Relaxed point defects in TaSb3O8 (Pc)

Each is one defect in a periodic cell, named by the atoms that it adds and removes. Nearby atoms may have rearranged, and its site needn't be the most stable one. Unless it was free, the lattice is the bulk crystal's, which may come from another functional.

Sb in place of one O atom (O63Sb25Ta8, charge +7), loosely relaxed in r2SCAN:
96
Lattice="0 -11.0128 0 9.7919 -5.5064 -0.0052 0.0329 0 11.866" pbc="T T T"
Ta 4.981 -10.341 0.031
Sb 2.395 -1.995 0.028
Ta 9.643 -15.901 0.054
Ta 0.108 -4.83 0.146
Sb 7.466 -12.968 0.227
Sb 7.426 -7.619 0.169
Ta 4.85 -5.122 0.153
O 3.77 -8.928 0.417
O 3.601 -11.606 0.526
O 8.09 -14.744 0.631
O 3.43 -6.176 0.597
O 8.644 -9.019 0.826
O 8.701 -11.769 0.985
O 8.529 -6.281 0.965
O 5.81 -10.546 1.81
O 1.615 -7.822 1.846
O 0.732 -10.543 1.904
O 6.511 -7.856 1.941
O 5.608 -4.974 1.916
O 1.759 -2.235 1.921
O 6.546 -13.286 1.992
O 0.877 -5.094 1.956
Sb 7.208 -9.58 2.929
Sb 0.222 -1.31 2.933
Sb 2.212 -9.641 3.009
Sb 0.231 -6.865 2.973
Sb 7.101 -4.116 3.003
Sb 5.133 -12.374 3.132
Sb 5.076 -6.968 3.181
Sb 2.248 -4.138 3.159
O 1.631 -11.42 4.144
O 5.761 -14.139 4.227
O 6.547 -11.434 4.241
O 0.864 -8.733 4.194
O 5.792 -8.702 4.163
O 6.467 -5.954 4.224
O 1.637 -5.917 4.166
O 0.83 -3.248 4.239
O 3.748 -10.307 5.161
O 3.669 -7.581 5.17
O 3.766 -4.862 5.262
O 8.738 -4.952 5.449
O 3.638 -2.107 5.35
O 8.461 -13.236 5.463
O 8.417 -7.705 5.501
O 8.735 -10.42 5.702
Ta 7.466 -11.76 5.908
Ta 2.497 -11.686 5.876
Sb 4.869 -8.942 5.924
Ta 2.474 -6.285 5.877
Sb 0.089 -9.006 6.049
Ta 7.353 -6.209 5.979
Sb 4.872 -3.485 6.02
Sb 0.071 -3.353 6.092
O 1.133 -7.429 6.57
O 1.154 -1.836 6.641
O 5.914 -7.453 6.684
O 1.479 -4.617 6.719
O 5.91 -12.912 6.762
O 6.01 -10.325 6.798
O 1.492 -10.15 6.81
O 6.267 -4.638 6.754
O 3.557 -11.438 7.654
O 3.926 -8.729 7.708
O 3.283 -6.067 7.758
O 3.92 -3.399 7.848
O 9.031 -14.31 7.901
O 8.084 -6.048 7.913
O 9.237 -8.733 8.023
O 7.618 -11.651 8.079
Sb 5.446 -11.586 8.246
Sb 2.333 -4.458 8.577
Sb 2.702 -9.884 8.84
Sb 4.66 -7.107 8.809
Sb 7.589 -4.275 8.819
Sb 9.738 -6.772 8.979
Sb 9.367 -12.293 9.113
Sb 7.632 -9.313 9.201
O 4.621 -10.458 9.758
Sb 4.742 -2.877 9.778
O 3.097 -7.814 9.935
O 4.346 -4.832 10.008
O 2.993 -2.096 10.004
O 8.899 -5.103 10.112
O 8.396 -7.743 10.227
O 8.198 -13.366 10.265
O 8.867 -10.517 10.25
O 6.409 -9.069 11.231
O 1.047 -6.385 11.152
O 6.127 -11.951 11.26
O 6.211 -6.256 11.328
O 0.974 -0.892 11.297
O 1.116 -9.091 11.361
O 1.585 -3.702 11.545
Sb 2.357 -7.684 11.794
O 4.558 -3.168 11.851

Sb in place of one O atom (O63Sb25Ta8, charge -1), loosely relaxed in r2SCAN:
96
Lattice="0 -11.0128 0 9.7919 -5.5064 -0.0052 0.0329 0 11.866" pbc="T T T"
Sb 2.523 -2.126 0.032
Sb 7.476 -13.155 0.054
Sb 2.513 -7.639 0.058
Sb 7.395 -7.634 0.053
O 8.501 -14.737 0.642
O 3.601 -9.22 0.605
O 3.959 -11.983 0.67
O 8.377 -9.201 0.739
O 3.984 -6.476 0.671
O 8.831 -6.486 0.695
O 3.501 -3.716 0.655
O 8.84 -11.938 0.803
O 1.064 -10.704 1.684
O 5.83 -10.534 1.847
O 1.739 -7.549 1.812
O 6.675 -13.266 1.936
O 6.439 -7.699 1.871
O 5.688 -4.968 1.893
O 0.82 -4.867 1.893
O 1.717 -2.234 1.927
Sb 5.138 -12.283 2.889
Sb 4.969 -6.695 2.862
Sb 0.255 -1.198 2.872
Sb 9.409 -11.544 3.104
Sb 7.054 -9.444 3.051
Sb 0.553 -8.666 3.054
Sb 7.086 -4.092 3.082
Sb 2.224 -4.022 3.073
Sb 2.977 -10.058 3.244
O 5.404 -8.668 4.06
O 6.449 -5.939 4.141
O 0.726 -3.127 4.133
O 5.666 -14.185 4.169
O 1.695 -11.447 4.171
O 6.429 -11.351 4.18
O 1.45 -5.72 4.252
O 3.675 -10.328 5.275
O 8.206 -13.166 5.371
O 8.717 -10.462 5.413
O 8.261 -7.742 5.423
O 8.657 -4.954 5.404
O 3.786 -4.899 5.367
O 3.464 -2.151 5.444
O 3.311 -7.651 5.457
Sb 0.046 -8.887 5.923
Ta 7.29 -6.161 5.929
Ta 7.239 -11.677 5.987
Sb 9.733 -8.92 5.969
Sb 4.803 -8.85 5.967
Ta 2.338 -6.086 5.958
Sb 4.867 -3.421 5.989
Ta 2.361 -11.712 6.086
O 6.178 -10.067 6.584
O 5.766 -7.292 6.622
O 0.88 -1.789 6.57
O 5.816 -12.838 6.683
O 6.259 -4.597 6.666
O 1.417 -4.453 6.714
O 1.411 -10.152 6.811
O 0.884 -7.15 6.772
O 8.983 -14.299 7.806
O 3.319 -11.594 7.835
O 4.026 -8.804 7.845
O 8.956 -8.82 7.85
O 8.095 -6.084 7.846
O 3.233 -6.017 7.85
O 8.084 -11.561 7.858
O 4.068 -3.319 7.865
Sb 9.61 -12.525 8.806
Sb 4.752 -12.57 8.915
Sb 4.679 -7.004 8.863
Sb 9.568 -6.994 8.906
Sb 7.596 -4.275 8.94
Sb 2.681 -9.797 9.005
Sb 7.556 -9.753 8.984
Sb 2.657 -4.288 8.959
O 4.211 -10.665 10.044
O 9.059 -5.176 10.032
O 8.232 -13.443 10.068
O 8.987 -10.603 10.111
O 3.279 -7.899 10.054
O 8.2 -7.91 10.077
O 4.154 -5.129 10.065
O 3.327 -2.423 10.072
O 1.503 -11.699 11.119
O 6.435 -11.669 11.277
O 1.183 -8.922 11.271
O 6.079 -8.898 11.251
O 1.479 -6.099 11.274
O 6.405 -6.112 11.28
O 1.114 -3.345 11.341
O 6.075 -14.387 11.358
Ta 0.155 -10.425 11.833
Ta 5.024 -10.388 11.825
Ta 0.09 -4.86 11.828
Ta 4.98 -4.859 11.825

Sb in place of one O atom (O63Sb25Ta8, charge -3), loosely relaxed in r2SCAN:
96
Lattice="0 -11.0128 0 9.7919 -5.5064 -0.0052 0.0329 0 11.866" pbc="T T T"
Sb 7.456 -13.141 0.061
Sb 7.411 -7.569 0.076
Sb 2.438 -7.522 0.1
O 8.426 -14.74 0.645
O 3.451 -3.737 0.646
O 8.861 -11.93 0.72
O 8.379 -9.172 0.7
O 3.977 -6.467 0.712
O 8.933 -6.477 0.652
O 3.473 -9.192 0.799
O 4.271 -11.891 0.872
O 1.269 -10.867 1.49
O 1.526 -7.389 1.817
O 0.893 -4.783 1.784
O 6.63 -13.187 1.936
O 5.908 -10.38 1.91
O 5.633 -4.953 1.927
O 6.581 -7.632 1.956
O 1.752 -2.28 2.122
Sb 2.814 -10.022 2.663
Sb 5.107 -12.097 2.847
Sb 9.699 -11.817 2.833
Sb 5.036 -6.734 2.91
Sb 0.268 -1.248 2.932
Sb 7.017 -4.018 3.046
Sb 7.199 -9.436 3.126
Sb 2.263 -3.987 3.055
Sb 0.375 -8.989 3.334
O 1.689 -11.48 4.166
O 6.572 -11.301 4.169
O 5.601 -8.657 4.154
O 1.521 -5.875 4.204
O 6.468 -5.911 4.158
O 0.718 -3.204 4.177
O 5.621 -3.158 4.15
O 3.82 -10.454 5.401
O 8.286 -7.754 5.445
O 3.365 -7.735 5.449
O 3.814 -4.973 5.371
O 3.404 -2.236 5.438
O 8.226 -13.251 5.509
O 8.742 -10.472 5.471
O 8.699 -5.02 5.552
Ta 7.29 -11.68 5.947
Ta 2.366 -6.166 5.92
Ta 7.267 -6.206 5.941
Sb 4.861 -3.439 5.943
Ta 2.402 -11.691 5.971
Sb 0.028 -8.937 6.032
Sb 4.839 -8.928 6.005
Sb 9.781 -8.932 6.009
O 5.774 -12.813 6.632
O 6.271 -4.58 6.627
O 0.932 -1.814 6.594
O 6.271 -10.081 6.681
O 0.924 -7.274 6.745
O 5.78 -7.334 6.651
O 1.427 -4.56 6.695
O 1.415 -10.162 6.796
O 4.103 -3.371 7.814
O 8.978 -14.349 7.88
O 3.24 -11.611 7.889
O 8.078 -11.593 7.876
O 4.069 -8.865 7.902
O 8.956 -8.838 7.861
O 3.245 -6.094 7.856
O 7.938 -6.076 7.9
Sb 4.721 -12.616 8.804
Sb 9.574 -12.519 8.902
Sb 7.543 -9.796 8.91
Sb 4.655 -7.076 8.914
Sb 7.444 -4.255 8.886
Sb 2.608 -9.872 9.023
Sb 9.493 -6.91 8.954
Sb 2.669 -4.313 8.95
O 3.361 -2.516 9.964
O 8.164 -13.406 10.071
O 8.984 -10.643 10.062
O 8.15 -7.888 10.094
O 4.159 -5.148 10.073
O 8.811 -5.128 10.055
O 4.109 -10.67 10.177
O 3.289 -7.909 10.167
O 1.329 -11.349 10.601
O 0.995 -3.256 11.124
O 1.502 -5.988 11.191
O 6.506 -11.555 11.263
O 1.087 -8.779 11.335
O 5.994 -14.303 11.377
O 5.998 -8.768 11.37
O 6.409 -6.045 11.361
Ta 0.141 -10.389 11.725
Ta 5.097 -10.381 11.81
Ta 4.925 -4.814 11.844
Ta 0.106 -4.743 11.773
Sb 2.536 -2.013 11.836

Sb in place of one O atom (O63Sb25Ta8, charge +2, atomic moments summing to 0.8 μB), loosely relaxed in r2SCAN:
96
Lattice="0 -11.0128 0 9.7919 -5.5064 -0.0052 0.0329 0 11.866" pbc="T T T"
Sb 7.377 -7.567 0.042
Ta 4.906 -4.839 0.014
Sb 7.437 -13.176 0.088
Sb 2.434 -7.564 0.056
O 3.82 -11.88 0.584
O 8.278 -9.213 0.646
O 8.374 -14.769 0.709
O 3.438 -9.271 0.672
O 3.93 -6.469 0.693
O 8.811 -6.458 0.724
O 3.413 -3.689 0.673
O 8.846 -11.965 0.769
O 0.93 -10.544 1.821
O 5.625 -10.465 1.852
O 6.513 -7.7 1.917
O 1.651 -7.53 1.87
O 5.685 -4.951 1.927
O 0.715 -4.858 1.912
O 1.68 -2.147 1.933
O 6.72 -13.258 1.993
Sb 2.947 -10.544 2.165
Sb 0.149 -6.618 2.748
Sb 5.048 -6.71 2.928
Sb 7.009 -9.527 2.975
Sb 7.203 -4.149 3.036
Sb 2.196 -3.989 3.02
Sb 0.184 -1.203 3.011
Sb 5.202 -12.499 3.074
O 5.598 -8.656 4.14
O 0.753 -3.098 4.136
O 5.787 -14.187 4.186
O 6.421 -11.412 4.206
Sb 2.296 -8.762 4.175
O 1.597 -5.869 4.174
O 6.467 -5.889 4.161
O 1.547 -11.346 4.268
O 8.686 -10.429 5.329
O 3.536 -10.116 5.31
O 8.659 -4.942 5.313
O 8.347 -13.199 5.374
O 8.3 -7.678 5.352
O 3.471 -7.591 5.357
O 3.772 -4.814 5.365
O 3.6 -2.04 5.36
Ta 7.357 -11.723 5.947
Sb 9.683 -8.898 5.931
Ta 2.343 -11.73 6.022
Sb 0.018 -8.965 6.048
Sb 4.934 -8.89 6.022
Ta 7.299 -6.139 5.956
Ta 2.316 -5.993 6.022
Sb 4.905 -3.398 6.006
O 0.963 -1.872 6.595
O 5.908 -12.865 6.712
O 6.238 -10.135 6.672
O 5.85 -7.318 6.655
O 1.009 -7.236 6.747
O 6.275 -4.592 6.69
O 1.325 -4.497 6.657
O 1.388 -10.254 6.97
O 3.384 -11.559 7.792
O 8.15 -11.547 7.83
O 4.011 -8.764 7.832
O 8.913 -8.785 7.81
O 3.255 -5.988 7.842
O 8.136 -6.025 7.832
O 4.052 -3.276 7.844
O 8.937 -14.288 7.873
Sb 4.772 -12.563 8.864
Sb 9.587 -12.525 8.912
Sb 2.667 -9.859 8.9
Sb 7.526 -9.776 8.868
Sb 4.635 -6.993 8.943
Sb 9.545 -6.983 8.938
Sb 7.536 -4.284 8.95
Sb 2.669 -4.234 8.993
O 4.256 -10.638 10.004
O 3.265 -2.391 10.034
O 8.173 -13.419 10.108
O 8.97 -10.622 10.06
O 3.234 -7.87 10.107
O 8.132 -7.87 10.061
O 4.127 -5.091 10.099
O 9.015 -5.148 10.064
O 1.447 -11.625 11.227
O 6.461 -11.612 11.341
O 5.946 -8.753 11.286
O 1.432 -6.032 11.296
O 6.375 -6.039 11.312
O 1.02 -3.3 11.296
O 5.962 -14.304 11.414
O 1.068 -8.83 11.359
Ta 5.112 -10.361 11.717
Ta 0.061 -10.372 11.843
Ta 9.783 -10.314 11.785
Sb 2.479 -2.135 11.846

Sb in place of one O atom (O63Sb25Ta8, charge +4, atomic moments summing to 0.7 μB), loosely relaxed in r2SCAN:
96
Lattice="0 -11.0128 0 9.7919 -5.5064 -0.0052 0.0329 0 11.866" pbc="T T T"
Sb 2.412 -7.536 0.05
Sb 7.38 -7.538 0.043
Ta 4.896 -4.828 0.014
Sb 7.42 -13.172 0.105
O 3.46 -9.215 0.627
O 8.376 -14.756 0.741
O 3.713 -11.787 0.677
O 8.26 -9.202 0.654
O 3.901 -6.441 0.691
O 8.816 -6.447 0.744
O 3.417 -3.646 0.685
O 8.821 -11.959 0.782
O 0.964 -10.568 1.787
O 5.601 -10.437 1.846
O 6.508 -7.687 1.907
O 1.677 -7.607 1.881
O 0.728 -4.893 1.908
O 5.692 -4.944 1.916
O 1.674 -2.16 1.936
O 6.66 -13.246 1.989
Sb 2.938 -10.464 2.071
Sb 0.189 -6.667 2.753
Sb 5.061 -6.688 2.941
Sb 7.021 -9.505 2.952
Sb 7.202 -4.106 2.998
Sb 2.204 -3.981 2.983
Sb 0.205 -1.209 3.024
Sb 5.186 -12.464 3.109
O 5.62 -8.642 4.143
O 0.765 -3.103 4.137
O 5.755 -14.178 4.169
O 6.453 -11.416 4.203
O 1.623 -5.943 4.167
O 6.511 -5.867 4.159
O 1.624 -11.37 4.257
Sb 2.24 -9.034 4.409
O 8.755 -15.911 5.335
O 8.678 -10.427 5.314
O 3.662 -10.217 5.301
O 8.35 -7.645 5.345
O 3.575 -2.105 5.348
O 8.376 -13.21 5.394
O 3.435 -7.692 5.362
O 3.811 -4.875 5.376
Sb 9.691 -8.915 5.928
Ta 7.322 -6.135 5.937
Ta 2.381 -11.807 6.041
Ta 7.35 -11.702 5.954
Sb 4.978 -8.881 6.02
Ta 2.339 -6.014 5.986
Sb 4.924 -3.421 6.002
Sb 9.7 -14.436 6.161
O 1.009 -7.344 6.62
O 5.876 -7.283 6.622
O 1.32 -4.549 6.635
O 0.983 -1.889 6.618
O 5.887 -12.85 6.676
O 1.413 -10.111 6.713
O 6.281 -10.121 6.68
O 6.333 -4.562 6.676
O 3.328 -11.546 7.79
O 8.136 -11.547 7.837
O 4.077 -8.762 7.839
O 8.921 -8.785 7.806
O 3.221 -6.015 7.841
O 8.134 -6.015 7.831
O 4.054 -3.283 7.837
O 8.927 -14.304 7.944
Sb 4.739 -12.556 8.856
Sb 7.513 -9.756 8.859
Sb 4.647 -6.955 8.941
Sb 9.541 -6.986 8.945
Sb 9.548 -12.461 9.013
Sb 2.701 -9.762 8.954
Sb 7.494 -4.314 8.969
Sb 2.653 -4.242 8.982
O 4.204 -10.623 10.035
O 3.268 -2.384 10.049
O 8.166 -13.408 10.137
O 8.94 -10.641 10.077
O 3.243 -7.879 10.093
O 8.137 -7.875 10.066
O 8.978 -5.156 10.08
O 4.103 -5.096 10.098
O 1.422 -11.624 11.195
O 6.417 -11.628 11.345
O 1.077 -8.837 11.335
O 5.96 -8.734 11.262
O 1.394 -6.04 11.268
O 6.363 -6.028 11.297
O 1.003 -3.309 11.302
O 5.963 -14.306 11.404
Ta 5.14 -10.322 11.712
Ta 0.041 -10.365 11.826
Ta 9.757 -10.305 11.817
Sb 2.444 -2.125 11.841

Sb in place of one O atom (O63Sb25Ta8, charge +6, atomic moments summing to 0.8 μB), loosely relaxed in r2SCAN:
96
Lattice="0 -11.0128 0 9.7919 -5.5064 -0.0052 0.0329 0 11.866" pbc="T T T"
Ta 4.89 -10.339 0.019
Sb 2.441 -2.039 0.047
Ta 9.666 -15.947 0.052
Sb 7.382 -7.648 0.14
Ta 0.1 -4.832 0.129
O 4.3 -3.205 0.14
Sb 7.477 -12.966 0.168
Ta 4.783 -5.134 0.204
O 8.126 -14.735 0.55
O 3.764 -8.897 0.538
O 3.554 -11.6 0.634
O 3.403 -6.192 0.714
O 8.633 -9.019 0.78
O 8.495 -6.292 0.9
O 8.667 -11.756 0.97
O 5.789 -10.58 1.832
O 6.546 -13.316 1.943
O 0.726 -10.57 1.904
O 6.495 -7.878 1.93
O 1.58 -7.846 1.867
O 5.621 -5.001 1.928
O 1.756 -2.286 1.926
O 0.869 -5.081 1.958
Sb 7.193 -9.628 2.94
Sb 2.208 -9.663 3.006
Sb 0.227 -6.852 2.99
Sb 7.102 -4.113 3.007
Sb 0.237 -1.351 2.953
Sb 5.155 -12.345 3.075
Sb 2.265 -4.136 3.131
Sb 5.092 -6.989 3.169
O 1.629 -11.435 4.147
O 5.776 -14.149 4.221
O 6.559 -11.429 4.209
O 0.866 -8.723 4.171
O 5.796 -8.707 4.173
O 6.469 -5.958 4.217
O 1.655 -5.913 4.168
O 0.882 -3.213 4.229
O 3.731 -10.276 5.186
O 3.686 -7.556 5.216
O 3.773 -4.827 5.329
O 8.489 -13.214 5.389
O 8.703 -4.914 5.392
O 3.664 -2.074 5.399
O 8.746 -10.366 5.499
O 8.465 -7.66 5.453
Ta 2.492 -11.667 5.904
Ta 7.524 -11.734 5.909
Sb 4.88 -8.928 5.943
Ta 2.485 -6.254 5.891
Sb 0.08 -8.996 6.005
Ta 7.363 -6.204 5.961
Sb 4.918 -3.441 6.036
Sb 0.072 -3.359 6.062
O 1.134 -7.423 6.558
O 5.958 -7.454 6.685
O 1.452 -4.624 6.734
O 1.167 -1.865 6.662
O 5.973 -12.886 6.761
O 6.047 -10.313 6.759
O 1.429 -10.167 6.754
O 6.292 -4.631 6.77
O 3.504 -11.364 7.678
O 3.98 -8.724 7.767
O 3.263 -6.055 7.798
O 9.018 -14.29 7.857
O 7.993 -11.574 7.875
O 8.146 -6.037 7.87
O 3.988 -3.382 7.885
O 9.156 -8.748 7.967
Sb 5.392 -11.526 8.254
Sb 2.365 -4.399 8.593
Sb 7.614 -4.289 8.807
Sb 2.659 -9.797 8.913
Sb 4.666 -7.062 8.852
Sb 9.472 -12.368 9.018
Sb 9.717 -6.835 8.972
Sb 7.645 -9.446 9.177
O 4.352 -10.395 9.949
Sb 4.809 -2.899 9.857
O 3.131 -7.784 9.998
O 3.066 -2.088 10.02
O 8.948 -5.121 10.08
O 4.265 -4.858 10.077
O 8.149 -13.32 10.167
O 8.925 -10.56 10.213
O 8.307 -7.777 10.165
O 6.375 -9.12 11.227
O 1.077 -6.388 11.229
O 6.038 -12.005 11.284
O 6.133 -6.288 11.346
O 1.013 -0.919 11.309
O 1.16 -9.127 11.358
O 1.537 -3.683 11.495
Sb 2.348 -7.695 11.847

Sb in place of one O atom (O63Sb25Ta8, charge -2, atomic moments summing to 0.6 μB), loosely relaxed in r2SCAN:
96
Lattice="0 -11.0128 0 9.7919 -5.5064 -0.0052 0.0329 0 11.866" pbc="T T T"
Sb 7.464 -13.156 0.058
Sb 7.384 -7.58 0.055
Sb 2.43 -7.536 0.131
O 8.409 -14.759 0.64
O 8.899 -6.496 0.611
O 8.844 -11.919 0.748
O 8.351 -9.184 0.682
O 3.948 -6.467 0.745
O 3.432 -3.751 0.687
O 3.453 -9.201 0.835
O 4.23 -11.908 0.855
O 1.189 -10.881 1.542
O 0.847 -4.724 1.815
O 6.664 -13.212 1.939
O 5.873 -10.408 1.907
O 6.556 -7.649 1.949
O 1.506 -7.34 1.893
O 5.645 -4.958 1.927
O 1.857 -2.256 2.203
Sb 2.831 -10.151 2.616
Sb 9.674 -11.717 2.822
Sb 5.162 -12.181 2.869
Sb 5.024 -6.728 2.917
Sb 7.071 -4.078 3.048
Sb 2.341 -4.02 3.016
Sb 0.287 -1.411 3.036
Sb 7.14 -9.424 3.104
Sb 0.532 -8.864 3.275
O 5.674 -14.182 4.142
O 5.578 -8.661 4.143
O 6.475 -5.913 4.148
O 1.583 -11.442 4.216
O 6.57 -11.322 4.155
O 1.504 -5.878 4.214
O 0.765 -3.213 4.186
O 8.737 -10.451 5.427
O 3.795 -10.437 5.396
O 8.34 -7.715 5.399
O 8.696 -4.968 5.429
O 3.807 -4.948 5.363
O 3.428 -2.206 5.407
O 8.267 -13.227 5.465
O 3.373 -7.717 5.453
Ta 7.304 -11.686 5.939
Ta 2.369 -6.156 5.928
Ta 7.291 -6.188 5.938
Sb 4.872 -3.428 5.935
Ta 2.401 -11.686 5.993
Sb 0.047 -8.928 6.01
Sb 4.835 -8.922 6.011
Sb 9.778 -8.935 6.018
O 5.8 -12.818 6.62
O 5.822 -7.339 6.616
O 6.281 -4.578 6.615
O 0.957 -1.839 6.618
O 6.272 -10.084 6.661
O 1.418 -4.563 6.704
O 1.391 -10.176 6.816
O 0.93 -7.266 6.765
O 8.929 -8.832 7.846
O 4.105 -3.351 7.809
O 8.968 -14.332 7.855
O 3.241 -11.603 7.892
O 8.097 -11.589 7.851
O 4.071 -8.851 7.908
O 3.246 -6.078 7.856
O 8.004 -6.047 7.851
Sb 4.725 -12.602 8.814
Sb 9.586 -12.533 8.87
Sb 7.52 -9.797 8.888
Sb 4.639 -7.062 8.94
Sb 2.67 -4.295 8.94
Sb 7.463 -4.248 8.885
Sb 2.604 -9.864 9.035
Sb 9.5 -6.921 8.963
O 8.966 -10.644 10.049
O 8.827 -5.135 10.043
O 3.376 -2.504 9.984
O 8.163 -13.414 10.063
O 8.105 -7.888 10.061
O 4.136 -5.147 10.088
O 4.114 -10.671 10.171
O 3.275 -7.902 10.189
O 1.357 -11.322 10.624
O 0.978 -3.265 11.098
O 6.506 -11.57 11.269
O 1.484 -5.999 11.265
O 5.976 -14.3 11.388
O 1.069 -8.774 11.413
O 5.967 -8.776 11.366
O 6.369 -6.057 11.354
Ta 0.071 -4.736 11.736
Ta 0.125 -10.416 11.752
Ta 5.1 -10.409 11.811
Sb 2.532 -2.014 11.837
Ta 4.92 -4.812 11.853

O in place of one Ta atom (O65Sb24Ta7, charge +1), loosely relaxed in r2SCAN:
96
Lattice="0 -11.0128 0 9.7919 -5.5064 -0.0052 0.0329 0 11.866" pbc="T T T"
Sb 7.343 -7.593 0.035
Ta 4.923 -4.82 0.018
Sb 7.317 -13.117 0.069
Ta 4.855 -10.377 0.071
Ta 9.693 -10.416 0.096
Sb 2.52 -7.566 0.089
O 3.573 -11.864 0.542
O 3.283 -9.247 0.536
O 8.833 -6.512 0.606
O 8.35 -9.191 0.667
O 3.9 -6.442 0.739
O 3.49 -3.686 0.701
O 8.625 -11.885 0.823
O 8.171 -14.573 0.992
O 1.457 -2.223 1.696
O 6.35 -13.154 1.945
O 0.868 -10.464 1.895
O 5.582 -10.437 1.918
O 1.622 -7.772 1.892
O 6.542 -7.708 1.934
O 0.804 -4.995 1.915
O 5.768 -4.959 1.884
Sb 9.699 -6.569 2.378
Sb 7.26 -14.847 2.759
Sb 7.06 -9.543 3.003
Sb 0.278 -6.791 3.034
Sb 5.158 -6.672 3.023
Sb 2.128 -3.91 3.036
Sb 2.174 -9.673 3.087
Sb 5.023 -12.298 3.186
O 1.714 -5.851 4.146
O 5.615 -14.034 4.173
O 6.501 -11.359 4.206
O 0.853 -8.609 4.241
O 5.692 -8.633 4.163
O 6.599 -5.947 4.211
O 0.81 -3.08 4.246
O 1.606 -11.228 4.426
O 8.784 -10.375 5.45
O 3.548 -7.638 5.427
O 3.934 -4.875 5.381
O 8.427 -13.131 5.455
O 3.855 -10.379 5.534
O 8.891 -15.918 5.561
O 8.432 -7.661 5.56
O 3.42 -2.146 5.566
Ta 2.518 -6.12 5.939
Ta 7.394 -6.122 5.916
Ta 2.459 -11.613 6.024
Ta 7.391 -11.625 5.983
Sb 4.98 -8.853 6.007
Sb 0.084 -3.362 6.033
Sb 4.966 -3.364 6.007
Sb 0.071 -8.836 6.08
O 1.064 -7.255 6.645
O 5.904 -12.766 6.654
O 6.366 -10.019 6.706
O 5.927 -7.259 6.685
O 1.522 -4.501 6.663
O 6.43 -4.5 6.711
O 0.936 -1.714 7.032
O 1.526 -9.959 7.128
O 3.33 -6.008 7.831
O 8.951 -14.21 7.871
O 8.121 -11.517 7.902
O 4.094 -8.765 7.867
O 8.17 -6.065 7.936
O 4.213 -3.294 7.891
O 3.29 -11.526 7.966
O 9.112 -8.849 7.99
Sb 7.54 -15.236 8.842
Sb 2.767 -9.806 8.88
Sb 9.596 -7.066 8.874
Sb 2.728 -4.248 8.909
Sb 4.791 -12.5 8.95
Sb 9.587 -12.438 9.02
Sb 7.544 -9.771 8.965
Sb 4.688 -6.979 8.961
O 9.187 -5.187 9.85
O 1.393 -1.355 9.915
O 3.159 -7.929 10
O 4.105 -10.605 10.07
O 8.239 -7.899 10.089
O 4.07 -5.22 10.128
O 3.552 -2.558 10.131
O 8.22 -13.414 10.156
O 8.926 -10.685 10.158
O 1.181 -9.289 10.153
O 0.314 -10.196 10.815
O 1.182 -3.627 11.249
O 6.22 -11.656 11.319
O 1.197 -6.425 11.283
O 6.33 -6.115 11.255
O 5.986 -3.365 11.274
O 5.946 -8.87 11.368
Sb 2.451 -2.245 11.753

O in place of one Ta atom (O65Sb24Ta7, charge +3), loosely relaxed in r2SCAN:
96
Lattice="0 -11.0128 0 9.7919 -5.5064 -0.0052 0.0329 0 11.866" pbc="T T T"
Sb 2.462 -7.687 0.013
Ta 0.035 -4.949 0.03
Ta 4.907 -4.925 0.037
Sb 7.414 -7.677 0.236
Sb 7.365 -13.228 0.272
O 3.571 -11.846 0.546
O 3.591 -3.664 0.627
O 3.457 -9.208 0.684
O 8.491 -9.219 0.709
O 3.832 -6.466 0.695
O 8.76 -12.017 0.795
O 8.292 -14.638 1.694
O 1.587 -2.358 1.653
O 1.544 -7.839 1.802
O 8.553 -6.751 1.834
O 0.905 -5.078 1.829
O 0.962 -10.613 1.862
O 5.582 -10.545 1.935
O 6.285 -7.91 1.891
O 6.328 -13.25 2.015
O 5.653 -5.022 1.972
Sb 0.451 -1.238 2.741
Sb 2.23 -9.526 2.873
Sb 7.037 -9.586 3.043
Sb 0.169 -6.822 2.982
Sb 5.031 -6.795 3.013
Sb 2.188 -4.072 2.99
Sb 4.996 -12.213 3.056
Sb 7.013 -4.081 3.073
O 0.654 -3.016 3.966
O 0.813 -8.57 4.064
O 1.653 -5.845 4.114
O 6.572 -5.844 4.082
O 5.758 -14.103 4.206
O 1.474 -11.522 4.234
O 6.426 -11.321 4.214
O 5.677 -8.624 4.178
O 8.42 -15.516 4.851
O 8.485 -12.883 5.317
O 3.899 -4.87 5.331
O 3.739 -10.332 5.396
O 8.598 -10.114 5.432
O 3.546 -7.578 5.363
O 8.665 -7.303 5.435
O 3.413 -2.14 5.44
Sb 9.738 -14.288 5.852
Ta 2.457 -6.113 5.926
Ta 2.441 -11.58 6.003
Ta 7.315 -11.531 5.994
Sb 4.887 -8.852 5.987
Ta 7.347 -6.024 5.967
Sb 4.898 -3.361 5.99
Sb 0.035 -3.239 6.019
O 1.148 -10.144 6.515
O 6.022 -7.252 6.476
O 1.438 -4.457 6.521
O 5.914 -12.778 6.587
O 1.063 -7.307 6.561
O 6.228 -10.024 6.729
O 6.37 -4.499 6.694
O 1.035 -1.764 7.11
O 8.858 -14.14 7.734
O 3.33 -11.538 7.791
O 4.115 -8.693 7.816
O 3.31 -5.994 7.81
O 8.339 -5.913 7.838
O 4.203 -3.27 7.844
O 8.103 -11.439 7.888
O 9.052 -8.702 7.984
Sb 4.808 -12.434 8.832
Sb 4.705 -6.985 8.915
Sb 9.671 -6.97 8.932
Sb 2.78 -4.229 8.915
Sb 7.625 -15.131 8.975
Sb 9.565 -12.44 8.967
Sb 2.674 -9.734 8.96
Sb 7.579 -9.7 9.01
O 9.371 -15.969 9.85
O 4.17 -10.604 10.033
O 8.949 -10.668 10.135
O 3.29 -7.926 10.053
O 4.173 -5.194 10.098
O 3.641 -2.547 10.072
O 1.428 -1.256 10.088
O 8.245 -13.437 10.21
O 8.394 -7.755 10.246
O 1.239 -9.124 10.778
O 0.129 -10.013 11.121
O 1.305 -6.345 11.204
O 1.261 -3.629 11.209
O 6.134 -8.989 11.342
O 6.237 -11.806 11.435
O 6.26 -3.589 11.439
O 6.476 -6.179 11.463
Sb 2.525 -2.218 11.664
Ta 4.951 -10.419 11.844
